Relaxed structures from a DFT study of an adlayer of (CH3)3CN on Si-terminated Mo3Si(110)

They can include metastable forms and reference structures, such as a clean host or a free molecule. Learned potentials proposed many of the starting structures, and made any amorphous part.

A slab (C28H63Mo72N7Si36), relaxed in rev-vdW-DF2 with the first 48 atoms held:
206
Lattice="14.6733 0 0 -4.8911 13.8341 0 0 0 25" pbc="T T F"
Si 7.337 0 6
Si 3.261 1.153 6
Si -0.815 2.306 6
Si 9.782 3.459 6
Si 5.706 4.611 6
Si 1.63 5.764 6
Si -2.446 6.917 6
Si 8.152 8.07 6
Si 4.076 9.223 6
Si 0 10.376 6
Si -4.076 11.528 6
Si 6.522 12.681 6
Mo 0.815 0.288 6.865
Mo 9.782 0.865 6.865
Mo 7.337 2.594 6.865
Mo 1.63 3.17 6.865
Mo -0.815 4.9 6.865
Mo 8.152 5.476 6.865
Mo 5.706 7.205 6.865
Mo 0 7.782 6.865
Mo -2.446 9.511 6.865
Mo 6.521 10.087 6.865
Mo 4.076 11.817 6.865
Mo -1.63 12.393 6.865
Mo 5.299 0.576 7.729
Mo 12.635 0.576 7.729
Mo 4.484 2.882 7.729
Mo 11.82 2.882 7.729
Mo 3.668 5.188 7.729
Mo 11.005 5.188 7.729
Mo 2.853 7.493 7.729
Mo 10.19 7.493 7.729
Mo 2.038 9.799 7.729
Mo 9.375 9.799 7.729
Mo 1.223 12.105 7.729
Mo 8.559 12.105 7.729
Mo 8.152 0.288 8.594
Mo 2.446 0.865 8.594
Mo 0 2.594 8.594
Mo 8.967 3.17 8.594
Mo 6.522 4.9 8.594
Mo 0.815 5.476 8.594
Mo -1.63 7.205 8.594
Mo 7.337 7.782 8.594
Mo 4.891 9.511 8.594
Mo -0.815 10.087 8.594
Mo -3.261 11.817 8.594
Mo 5.706 12.393 8.594
Si -0.003 0.017 9.437
Si 6.513 2.3 9.434
Si 2.435 3.454 9.443
Si 8.968 5.752 9.431
Si 4.888 6.914 9.429
Si 0.811 8.063 9.446
Si -3.258 9.221 9.427
Si 7.34 10.364 9.408
Si -0.814 12.69 9.448
Si 10.581 1.123 9.463
Si -1.626 4.625 9.451
Si 3.259 11.547 9.471
Mo 10.691 3.757 10.348
Mo 4.794 4.308 10.303
Mo 11.324 6.629 10.308
Mo 9.066 8.388 10.344
Mo 3.176 8.895 10.284
Mo 0.865 10.697 10.343
Mo 9.669 11.224 10.28
Mo 7.424 13.009 10.292
Mo 4.159 1.45 10.36
Mo 12.949 2.005 10.354
Mo 2.528 6.061 10.352
Mo 1.54 13.523 10.358
Mo 1.245 1.729 11.145
Mo 8.557 1.698 11.146
Mo 7.727 3.993 11.119
Mo 6.933 6.309 11.13
Mo 6.13 8.606 11.11
Mo -2.091 10.919 11.088
Mo 5.359 10.919 11.084
Mo -2.872 13.25 11.119
Mo 0.407 4.04 11.191
Mo -0.408 6.345 11.152
Mo -1.203 8.669 11.168
Mo 4.498 13.225 11.316
Mo 3.207 3.637 12.144
Mo 9.708 5.927 12.102
Mo 1.607 8.281 12.134
Mo 8.065 10.548 12.101
Mo 2.618 11.181 12.082
Mo 9.047 13.63 12.143
Mo 11.439 1.32 12.224
Mo 5.716 2.1 12.193
Mo 12.216 4.437 12.19
Mo 4.108 6.69 12.179
Mo 10.603 9.02 12.217
Mo -0.251 12.823 12.258
Si 5.669 4.68 12.636
Si 4.115 9.246 12.628
Si 10.525 11.589 12.614
Si 6.647 12.575 12.64
Si 7.115 0.083 12.71
Si -0.853 2.438 12.687
Si 9.816 3.275 12.693
Si 1.688 5.64 12.741
Si 12.178 7.009 12.665
Si 8.188 7.916 12.696
Si 3.284 1.057 12.775
Si 0.165 10.268 12.788
N 3.397 12.737 13.309
N 13.232 1.145 13.721
N 4.081 2.385 13.702
N 10.399 4.631 13.662
N 2.369 6.983 13.682
N 8.803 9.263 13.675
N -0.424 11.55 13.865
H -2.636 9.905 14.34
H -2.912 12.418 14.526
H 9.988 0.599 14.588
H 0.932 0.691 14.695
H 5.809 11.891 14.713
H 6.436 9.575 14.832
H 4.509 10.686 14.837
C 3.771 12.725 14.767
H 8.496 6.06 14.862
H -1.154 9.119 14.913
H 8.309 1.018 14.983
H 8.192 11.528 14.994
H 8.084 4.356 15.051
C 10.213 4.716 15.141
H 1.926 9.219 15.146
C -1.858 9.938 15.12
C -1.162 11.303 15.145
H 9.737 13.095 15.072
C 9.111 0.286 15.175
C 13.547 1.119 15.192
C 4.272 2.481 15.187
H 5.946 3.881 15.196
H 4.35 4.66 15.198
H 4.579 6.637 15.167
H 11.261 6.632 15.216
C 2.435 7.112 15.175
H 6.969 7.925 15.228
C 8.581 9.4 15.153
H 2.182 11.348 15.225
C 4.822 11.692 15.154
H 4.873 0.39 15.292
H 6.222 1.54 15.328
H 11.231 2.818 15.317
H 0.081 2.931 15.255
H 4.208 8.367 15.313
H 1.694 13.049 15.29
C 0.146 0.299 15.355
H 2.172 3.003 15.353
C 8.762 5.146 15.41
H 0.529 8.129 15.359
H 9.865 11.115 15.443
C -2.21 12.378 15.369
H 13.026 3.238 15.486
H 2.407 4.956 15.489
C 7.132 8.993 15.452
C 2.506 12.353 15.527
H 7.264 13.327 15.54
H -1.742 13.364 15.463
H 9.485 2.722 15.593
C 4.918 3.808 15.583
H 12.266 5.23 15.617
H 0.803 5.727 15.554
C 3.884 7.361 15.619
C 1.582 8.294 15.629
C 8.81 10.841 15.586
C 5.194 1.365 15.679
C -0.839 2.536 15.714
C 11.26 5.665 15.731
H 10.576 8.726 15.662
H 2.536 1.332 15.814
C 10.379 3.333 15.769
C 1.866 5.847 15.824
H 9.34 7.46 15.762
C 2.904 2.361 15.861
C 9.538 8.516 15.942
C 12.439 0.447 16.002
H 11.544 1.069 16.085
H -2.327 9.752 16.098
H 9.365 0.315 16.246
H 4.941 11.693 16.25
H 0.557 10.561 16.304
H -2.774 12.174 16.293
H 0.5 0.328 16.398
C -0.239 11.309 16.379
H 8.584 5.295 16.488
H 6.889 9.162 16.513
H 0.206 12.295 16.549
H 2.681 12.361 16.614
H 4.964 3.881 16.682
H 3.969 7.293 16.716
H 1.648 8.411 16.723
H 8.564 10.961 16.653
H 5.2 1.331 16.781
H -0.692 2.518 16.807
H 11.072 5.834 16.803
H 2.956 2.656 16.921
H 10.54 3.405 16.857
H 1.938 5.904 16.922
H 12.803 0.237 17.021
H 9.422 8.705 17.022
H -0.851 11.062 17.26

A slab (C28H63Mo72N7Si36), relaxed in rev-vdW-DF2 with the first 48 atoms held:
206
Lattice="14.6733 0 0 -4.8911 13.8341 0 0 0 25" pbc="T T F"
Si 7.337 0 6
Si 3.261 1.153 6
Si -0.815 2.306 6
Si 9.782 3.459 6
Si 5.706 4.611 6
Si 1.63 5.764 6
Si -2.446 6.917 6
Si 8.152 8.07 6
Si 4.076 9.223 6
Si 0 10.376 6
Si -4.076 11.528 6
Si 6.522 12.681 6
Mo 0.815 0.288 6.865
Mo 9.782 0.865 6.865
Mo 7.337 2.594 6.865
Mo 1.63 3.17 6.865
Mo -0.815 4.9 6.865
Mo 8.152 5.476 6.865
Mo 5.706 7.205 6.865
Mo 0 7.782 6.865
Mo -2.446 9.511 6.865
Mo 6.521 10.087 6.865
Mo 4.076 11.817 6.865
Mo -1.63 12.393 6.865
Mo 5.299 0.576 7.729
Mo 12.635 0.576 7.729
Mo 4.484 2.882 7.729
Mo 11.82 2.882 7.729
Mo 3.668 5.188 7.729
Mo 11.005 5.188 7.729
Mo 2.853 7.493 7.729
Mo 10.19 7.493 7.729
Mo 2.038 9.799 7.729
Mo 9.375 9.799 7.729
Mo 1.223 12.105 7.729
Mo 8.559 12.105 7.729
Mo 8.152 0.288 8.594
Mo 2.446 0.865 8.594
Mo 0 2.594 8.594
Mo 8.967 3.17 8.594
Mo 6.522 4.9 8.594
Mo 0.815 5.476 8.594
Mo -1.63 7.205 8.594
Mo 7.337 7.782 8.594
Mo 4.891 9.511 8.594
Mo -0.815 10.087 8.594
Mo -3.261 11.817 8.594
Mo 5.706 12.393 8.594
Si 14.664 0.009 9.413
Si 10.585 1.154 9.438
Si 6.526 2.297 9.45
Si 2.439 3.461 9.434
Si 13.039 4.619 9.436
Si 8.952 5.754 9.443
Si 4.887 6.915 9.445
Si 0.82 8.071 9.431
Si 7.341 10.364 9.424
Si 3.262 11.519 9.448
Si -3.257 9.256 9.458
Si -0.817 12.661 9.47
Mo 4.165 1.46 10.289
Mo 12.946 1.996 10.344
Mo 10.677 3.761 10.341
Mo 4.809 4.299 10.343
Mo 11.304 6.634 10.307
Mo 3.178 8.919 10.305
Mo 0.909 10.696 10.336
Mo 9.693 11.202 10.292
Mo 7.451 12.99 10.292
Mo 2.529 6.066 10.364
Mo 9.06 8.377 10.36
Mo 1.592 13.501 10.357
Mo 1.212 1.748 11.104
Mo 7.729 3.995 11.132
Mo -0.433 6.345 11.114
Mo -1.233 8.644 11.108
Mo 6.115 8.619 11.121
Mo 5.323 10.938 11.097
Mo -2.917 13.268 11.085
Mo 4.536 13.26 11.097
Mo 8.519 1.668 11.216
Mo 0.394 4.052 11.187
Mo 6.916 6.31 11.179
Mo -2.048 10.952 11.31
Mo 9.703 5.935 12.108
Mo 1.555 8.246 12.109
Mo 8.049 10.561 12.122
Mo -0.166 12.982 12.086
Mo 9.045 13.647 12.14
Mo 11.412 1.315 12.199
Mo 5.727 2.036 12.158
Mo 3.244 3.629 12.159
Mo 12.219 4.455 12.173
Mo 4.094 6.72 12.202
Mo 10.57 9.019 12.249
Mo 2.693 11.286 12.266
Si 3.222 1.083 12.625
Si 10.474 11.615 12.637
Si 6.588 12.585 12.634
Si 13.796 2.461 12.672
Si 9.82 3.297 12.692
Si 5.645 4.697 12.721
Si 1.686 5.615 12.731
Si 12.173 7.026 12.653
Si 8.168 7.93 12.713
Si 4.094 9.258 12.676
Si 0.239 10.242 12.682
Si 2.274 13.832 12.831
N -0.946 11.379 13.298
N 13.276 1.156 13.719
N 4.992 3.363 13.685
N 10.449 4.645 13.655
N 2.151 6.968 13.743
N 8.756 9.27 13.711
N 2.874 12.508 13.877
H 9.919 0.315 14.438
H 5.389 11.563 14.537
H -2.856 12.821 14.487
H -3.18 10.225 14.619
H 0.108 8.389 14.67
H -1.743 9.192 14.703
H 1.024 0.822 14.758
H 6.342 9.517 14.81
C -1.317 11.337 14.756
H 8.56 6.047 14.893
H -0.313 6.686 14.923
H 8.189 4.33 15.04
H 8.03 11.516 15.006
H 8.404 0.981 15.091
H 2.746 3.401 15.122
C 10.294 4.726 15.135
C -2.184 10.124 15.079
H 9.864 13.178 15.089
C 9.16 0.193 15.227
C 13.609 1.172 15.189
C 4.926 3.28 15.176
H 11.264 6.681 15.221
C 1.802 7.134 15.191
H 6.915 7.881 15.214
H 2.523 9.178 15.248
C 8.489 9.402 15.185
H 0.638 12.065 15.198
C -2.03 12.609 15.173
C 3.607 12.652 15.173
H -1.337 13.464 15.153
H 5.736 1.267 15.277
H 3.382 1.754 15.318
H 6.97 2.55 15.347
H 0.191 2.947 15.268
H 11.358 2.855 15.286
H 4.688 5.453 15.281
C 0.319 7.51 15.292
C 0.227 0.39 15.381
H 13.137 3.326 15.371
C 8.845 5.127 15.421
C 7.042 8.953 15.444
H 0.505 10.308 15.416
H 4.178 10.562 15.369
C 4.651 11.553 15.353
H 1.332 5.044 15.549
H 9.701 11.176 15.52
C -0.019 11.265 15.549
H 9.619 2.708 15.569
C 3.532 2.805 15.606
H 6.325 4.884 15.624
H 12.338 5.313 15.573
C 8.655 10.854 15.621
H 7.351 13.365 15.556
C 5.96 2.267 15.678
C -0.773 2.603 15.678
C 10.498 3.342 15.749
C 11.319 5.703 15.716
H 3.743 7.969 15.719
C 5.262 4.655 15.773
H 9.293 7.482 15.81
C 2.676 8.235 15.793
H 10.487 8.79 15.803
C 12.504 0.499 16.004
H 11.598 1.106 16.05
H 2.998 5.491 15.999
C 1.965 5.836 15.981
C 9.441 8.542 16.013
H 9.638 0.337 16.206
H -2.312 10.04 16.17
H -2.429 12.504 16.194
H 0.043 7.726 16.337
H 5.186 11.698 16.306
H 1.857 13.31 16.34
H 0.549 0.425 16.435
C 2.671 12.574 16.395
H 8.663 5.244 16.502
H 6.769 9.113 16.5
H 2.248 11.57 16.516
H -0.214 11.408 16.625
H 3.413 2.88 16.699
H 8.365 10.965 16.678
H 5.953 2.223 16.779
H -0.7 2.623 16.778
H 10.662 3.405 16.837
H 11.149 5.844 16.795
H 5.056 4.681 16.856
H 2.425 8.393 16.854
H 12.853 0.322 17.034
H 1.639 5.994 17.021
H 9.254 8.712 17.085
H 3.268 12.798 17.293

A slab (C32H72Mo72N8Si36), relaxed in rev-vdW-DF2 with the first 48 atoms held:
220
Lattice="14.6733 0 0 -4.8911 13.8341 0 0 0 25" pbc="T T F"
Si 7.337 0 6
Si 3.261 1.153 6
Si -0.815 2.306 6
Si 9.782 3.459 6
Si 5.706 4.611 6
Si 1.63 5.764 6
Si -2.446 6.917 6
Si 8.152 8.07 6
Si 4.076 9.223 6
Si 0 10.376 6
Si -4.076 11.528 6
Si 6.522 12.681 6
Mo 0.815 0.288 6.865
Mo 9.782 0.865 6.865
Mo 7.337 2.594 6.865
Mo 1.63 3.17 6.865
Mo -0.815 4.9 6.865
Mo 8.152 5.476 6.865
Mo 5.706 7.205 6.865
Mo 0 7.782 6.865
Mo -2.446 9.511 6.865
Mo 6.521 10.087 6.865
Mo 4.076 11.817 6.865
Mo -1.63 12.393 6.865
Mo 5.299 0.576 7.729
Mo 12.635 0.576 7.729
Mo 4.484 2.882 7.729
Mo 11.82 2.882 7.729
Mo 3.668 5.188 7.729
Mo 11.005 5.188 7.729
Mo 2.853 7.493 7.729
Mo 10.19 7.493 7.729
Mo 2.038 9.799 7.729
Mo 9.375 9.799 7.729
Mo 1.223 12.105 7.729
Mo 8.559 12.105 7.729
Mo 8.152 0.288 8.594
Mo 2.446 0.865 8.594
Mo 0 2.594 8.594
Mo 8.967 3.17 8.594
Mo 6.522 4.9 8.594
Mo 0.815 5.476 8.594
Mo -1.63 7.205 8.594
Mo 7.337 7.782 8.594
Mo 4.891 9.511 8.594
Mo -0.815 10.087 8.594
Mo -3.261 11.817 8.594
Mo 5.706 12.393 8.594
Si 10.592 1.14 9.43
Si 6.51 2.3 9.438
Si -1.631 4.623 9.418
Si 8.962 5.777 9.434
Si 0.81 8.057 9.43
Si 11.401 9.216 9.438
Si 3.26 11.54 9.418
Si -0.82 12.694 9.434
Si 0.012 0.018 9.456
Si 2.444 3.44 9.464
Si 4.903 6.935 9.456
Si 7.335 10.357 9.464
Mo 12.953 1.988 10.278
Mo 10.706 3.76 10.279
Mo 2.535 6.089 10.344
Mo 11.327 6.602 10.349
Mo 3.171 8.905 10.278
Mo 0.923 10.677 10.279
Mo 7.426 13.006 10.344
Mo 1.545 13.519 10.349
Mo 4.159 1.448 10.355
Mo 4.837 4.309 10.354
Mo 9.05 8.365 10.355
Mo 9.728 11.226 10.354
Mo 8.557 1.728 11.109
Mo 0.353 4.049 11.1
Mo 7.787 4.052 11.083
Mo -0.431 6.344 11.149
Mo -1.225 8.645 11.109
Mo -1.995 10.969 11.083
Mo 5.244 10.966 11.1
Mo 4.46 13.261 11.149
Mo 6.892 6.292 11.175
Mo -2.89 13.209 11.175
Mo 1.199 1.709 11.284
Mo 6.09 8.626 11.284
Mo 3.074 3.741 12.038
Mo 7.965 10.658 12.038
Mo 11.336 1.364 12.123
Mo 12.283 4.391 12.129
Mo 1.554 8.281 12.123
Mo 2.501 11.307 12.129
Mo 5.933 2.118 12.215
Mo 9.765 5.934 12.181
Mo 4.061 6.698 12.216
Mo 10.824 9.035 12.215
Mo -0.017 12.851 12.181
Mo 8.952 13.616 12.216
Si 13.74 2.378 12.605
Si 9.835 3.362 12.605
Si 3.958 9.295 12.605
Si 0.052 10.279 12.605
Si 3.437 0.999 12.696
Si 1.607 5.713 12.718
Si 8.328 7.916 12.696
Si 6.498 12.63 12.718
Si 7.308 0.057 12.751
Si 5.557 4.65 12.821
Si 12.199 6.974 12.751
Si 10.448 11.567 12.821
N 2.306 2.225 13.283
N 7.197 9.142 13.283
N 12.16 0.073 13.703
N 11.422 5.638 13.678
N 2.377 6.99 13.703
N 1.64 12.555 13.678
N 5.99 3.272 13.901
N 10.881 10.189 13.901
H 8.562 2.49 14.447
H -1.22 9.407 14.447
H 0.621 0.513 14.522
H 7.822 5.115 14.462
H 5.512 7.43 14.522
H -1.96 12.032 14.462
H -0.106 3.144 14.609
H 4.785 10.062 14.609
C 1.902 2.267 14.725
H 1.197 4.314 14.722
C 6.793 9.184 14.725
H 6.089 11.231 14.722
H 2.304 0.208 14.978
H 12.526 2.352 14.966
H 7.195 7.125 14.978
H 2.744 9.269 14.966
C 1.456 0.882 15.139
H 10.13 1.025 15.14
C 0.87 3.327 15.071
H 3.638 3.489 15.111
C 6.347 7.799 15.139
H 0.348 7.942 15.139
C 5.761 10.244 15.071
H 8.53 10.405 15.111
C 12.14 0.222 15.195
H 5.781 0.708 15.211
C 6.721 3.38 15.213
H 11.114 3.355 15.211
H 9.57 4.208 15.15
C 11.268 5.531 15.162
C 2.358 7.139 15.195
H 10.672 7.625 15.211
C -3.061 10.297 15.213
H 1.332 10.272 15.211
H -0.212 11.125 15.15
C 1.485 12.448 15.162
H 7.493 1.353 15.261
H 3.894 1.76 15.345
C 7.867 2.378 15.29
C 7.223 4.809 15.334
H 0.432 6.176 15.329
H -2.29 8.27 15.261
H 8.785 8.677 15.345
C -1.915 9.295 15.29
C -2.56 11.727 15.334
H 5.323 13.092 15.329
H -1.39 4.776 15.365
H 6.34 5.454 15.393
H 4.1 5.857 15.409
H 9.341 6.491 15.413
H 3.501 11.693 15.365
H -3.442 12.371 15.393
H 8.991 12.774 15.409
H -0.441 13.408 15.413
C 3.175 2.574 15.493
C 8.066 9.49 15.493
C 10.678 0.205 15.627
C 12.783 1.531 15.644
C 10.578 4.237 15.563
H -1.535 6.53 15.625
C 0.896 7.122 15.627
C 3.001 8.449 15.644
C 0.796 11.154 15.563
H 3.357 13.447 15.625
H 13.869 1.443 15.677
C 10.391 6.675 15.673
H 4.087 8.36 15.678
C 0.609 13.592 15.673
C 12.653 5.566 15.799
C 2.871 12.483 15.799
H 2.572 5.065 15.858
C 3.121 6.008 15.888
H 7.464 11.982 15.858
C 8.012 12.925 15.888
H 1.181 0.841 16.206
H 8.421 2.509 16.232
H 0.731 3.363 16.164
H 6.072 7.758 16.206
H -1.361 9.426 16.232
H 5.622 10.28 16.164
H 7.807 4.955 16.255
H -1.975 11.872 16.255
C 5.871 3.184 16.491
C 10.762 10.101 16.491
H 5.448 2.183 16.592
H 2.976 2.679 16.571
H 5.071 3.928 16.566
H 10.339 9.1 16.592
H 7.867 9.596 16.572
H 9.962 10.845 16.566
H 10.583 0.31 16.72
H 12.436 1.787 16.658
H 10.5 4.189 16.663
H 0.8 7.227 16.72
H 2.653 8.705 16.658
H 0.718 11.106 16.663
H 10.471 6.763 16.769
H 0.688 13.68 16.769
H 12.588 5.405 16.887
H 3.287 6.268 16.947
H 2.806 12.322 16.887
H 8.179 13.185 16.946
H 6.547 3.342 17.346
H -3.235 10.259 17.346

A slab (C32H72Mo72N8Si36), relaxed in rev-vdW-DF2 with the first 48 atoms held:
220
Lattice="14.6733 0 0 -4.8911 13.8341 0 0 0 25" pbc="T T F"
Si 7.337 0 6
Si 3.261 1.153 6
Si -0.815 2.306 6
Si 9.782 3.459 6
Si 5.706 4.611 6
Si 1.63 5.764 6
Si -2.446 6.917 6
Si 8.152 8.07 6
Si 4.076 9.223 6
Si 0 10.376 6
Si -4.076 11.528 6
Si 6.522 12.681 6
Mo 0.815 0.288 6.865
Mo 9.782 0.865 6.865
Mo 7.337 2.594 6.865
Mo 1.63 3.17 6.865
Mo -0.815 4.9 6.865
Mo 8.152 5.476 6.865
Mo 5.706 7.205 6.865
Mo 0 7.782 6.865
Mo -2.446 9.511 6.865
Mo 6.521 10.087 6.865
Mo 4.076 11.817 6.865
Mo -1.63 12.393 6.865
Mo 5.299 0.576 7.729
Mo 12.635 0.576 7.729
Mo 4.484 2.882 7.729
Mo 11.82 2.882 7.729
Mo 3.668 5.188 7.729
Mo 11.005 5.188 7.729
Mo 2.853 7.493 7.729
Mo 10.19 7.493 7.729
Mo 2.038 9.799 7.729
Mo 9.375 9.799 7.729
Mo 1.223 12.105 7.729
Mo 8.559 12.105 7.729
Mo 8.152 0.288 8.594
Mo 2.446 0.865 8.594
Mo 0 2.594 8.594
Mo 8.967 3.17 8.594
Mo 6.522 4.9 8.594
Mo 0.815 5.476 8.594
Mo -1.63 7.205 8.594
Mo 7.337 7.782 8.594
Mo 4.891 9.511 8.594
Mo -0.815 10.087 8.594
Mo -3.261 11.817 8.594
Mo 5.706 12.393 8.594
Si 10.591 1.139 9.441
Si 13.036 4.614 9.425
Si 8.968 5.759 9.438
Si 4.9 6.942 9.445
Si 0.811 8.051 9.43
Si 11.404 9.217 9.435
Si 3.26 11.551 9.424
Si -0.819 12.695 9.435
Si 0.023 0.022 9.468
Si 6.51 2.305 9.477
Si 2.422 3.426 9.467
Si 7.34 10.358 9.464
Mo 4.158 1.445 10.322
Mo 12.956 1.984 10.292
Mo 10.685 3.747 10.296
Mo 4.825 4.272 10.272
Mo 2.535 6.081 10.341
Mo 11.331 6.591 10.349
Mo 9.061 8.364 10.346
Mo 3.171 8.9 10.273
Mo 0.922 10.675 10.266
Mo 7.432 13.006 10.347
Mo 9.722 11.226 10.365
Mo 1.53 13.558 10.357
Mo 8.559 1.724 11.148
Mo 0.358 4.039 11.113
Mo -0.429 6.338 11.148
Mo 6.898 6.314 11.118
Mo -1.222 8.643 11.106
Mo -1.996 10.97 11.08
Mo 5.252 10.958 11.097
Mo 7.748 4.039 11.154
Mo -2.879 13.219 11.186
Mo 4.481 13.26 11.158
Mo 1.224 1.716 11.323
Mo 6.096 8.63 11.276
Mo 3.166 3.735 12.068
Mo 12.285 4.377 12.13
Mo 1.548 8.273 12.115
Mo 7.964 10.629 12.058
Mo 2.511 11.296 12.092
Mo 11.352 1.351 12.158
Mo 9.78 5.919 12.19
Mo 4.05 6.719 12.207
Mo 10.827 9.023 12.208
Mo -0.017 12.848 12.187
Mo 8.965 13.603 12.215
Mo 5.972 2.194 12.643
Si 13.743 2.368 12.625
Si 9.822 3.346 12.645
Si 5.569 4.707 12.632
Si 3.96 9.3 12.603
Si 0.047 10.279 12.594
Si 7.348 0.009 12.728
Si 3.538 1.057 12.705
Si 1.615 5.694 12.706
Si 8.352 7.884 12.68
Si 6.513 12.603 12.723
Si 12.206 6.965 12.752
Si 10.471 11.563 12.815
N 2.313 2.196 13.273
N 7.199 9.068 13.283
N 12.19 0.032 13.713
N 11.441 5.619 13.68
N 2.379 6.977 13.693
N 1.638 12.547 13.659
N 10.875 10.184 13.898
N 6.308 2.503 14.361
H 5.392 7.348 14.448
H -1.228 9.384 14.451
H -1.922 11.994 14.47
H 0.746 0.468 14.561
H 7.77 4.68 14.568
H 4.813 9.957 14.619
C 1.969 2.258 14.73
H -0.08 3.03 14.652
H 1.159 4.27 14.688
C 6.783 9.011 14.723
H 7.066 6.888 14.793
H 6.159 11.071 14.785
H 2.436 0.212 15.027
H 8.747 2.141 15.021
C 6.28 7.612 15.045
H 2.81 9.233 14.982
H 1.315 10.187 15.027
H 12.551 2.251 15.06
C 0.899 3.279 15.079
H 3.705 3.521 15.081
H 0.35 7.949 15.117
C 5.787 10.09 15.103
C 1.558 12.354 15.139
C 12.231 0.104 15.21
C 1.57 0.865 15.175
H 11.181 3.312 15.177
H 9.617 4.136 15.172
C 11.291 5.492 15.162
C 2.347 7.112 15.188
H 10.634 7.566 15.236
H -2.324 8.244 15.227
H 8.562 10.138 15.17
C -3.066 10.281 15.209
H -0.185 11.092 15.244
H 3.547 11.518 15.221
H 10.195 0.809 15.25
H 6.18 5.014 15.294
H 0.408 6.179 15.258
C -1.935 9.263 15.283
C -2.534 11.699 15.338
H 9.155 12.75 15.326
H 6.006 0.619 15.442
H 3.983 1.801 15.364
C 7.134 4.489 15.445
H -1.35 4.787 15.362
H 4.062 5.793 15.43
H 9.337 6.381 15.402
H 8.737 8.399 15.386
H -3.398 12.367 15.397
H 5.47 12.881 15.429
H 3.485 13.282 15.39
H -0.307 13.412 15.434
C 3.248 2.607 15.48
C 8.051 9.24 15.528
C 0.869 11.053 15.519
C 6.845 2.998 15.627
C 10.638 4.18 15.557
H -1.54 6.535 15.644
C 0.878 7.11 15.592
C 10.796 0.012 15.709
C 12.851 1.412 15.696
H 13.939 1.354 15.692
C 10.377 6.601 15.681
C 3.004 8.405 15.67
H 7.677 11.829 15.657
C 2.985 12.35 15.669
H 2.507 5.032 15.836
C 12.673 5.557 15.804
H 4.082 8.284 15.769
C 8.165 12.795 15.8
C 0.74 13.48 15.761
C 8.118 2.196 15.92
C 3.075 5.961 15.885
H 6.046 7.511 16.117
H 1.293 0.837 16.241
H 7.863 1.179 16.234
H 0.786 3.342 16.174
H -1.391 9.368 16.235
H 5.631 10.1 16.194
H 7.61 4.902 16.348
H -1.949 11.826 16.262
C 10.744 10.086 16.476
H 9.942 10.829 16.541
H 3.037 2.738 16.553
H 10.319 9.085 16.566
H 7.833 9.341 16.603
H 0.934 10.913 16.611
H 12.529 1.618 16.729
H 8.688 2.667 16.734
H 10.591 4.115 16.658
H 0.763 7.185 16.686
H 2.605 8.673 16.661
H 10.744 0.111 16.805
H 5.095 3.602 16.816
H 10.439 6.676 16.779
H 3.011 12.247 16.766
C 5.932 2.897 16.871
H 12.609 5.381 16.89
H 3.22 6.21 16.949
H 8.299 12.955 16.883
H 0.768 13.408 16.861
H 5.544 1.888 17.043
H -3.266 10.241 17.342
H 6.545 3.176 17.742
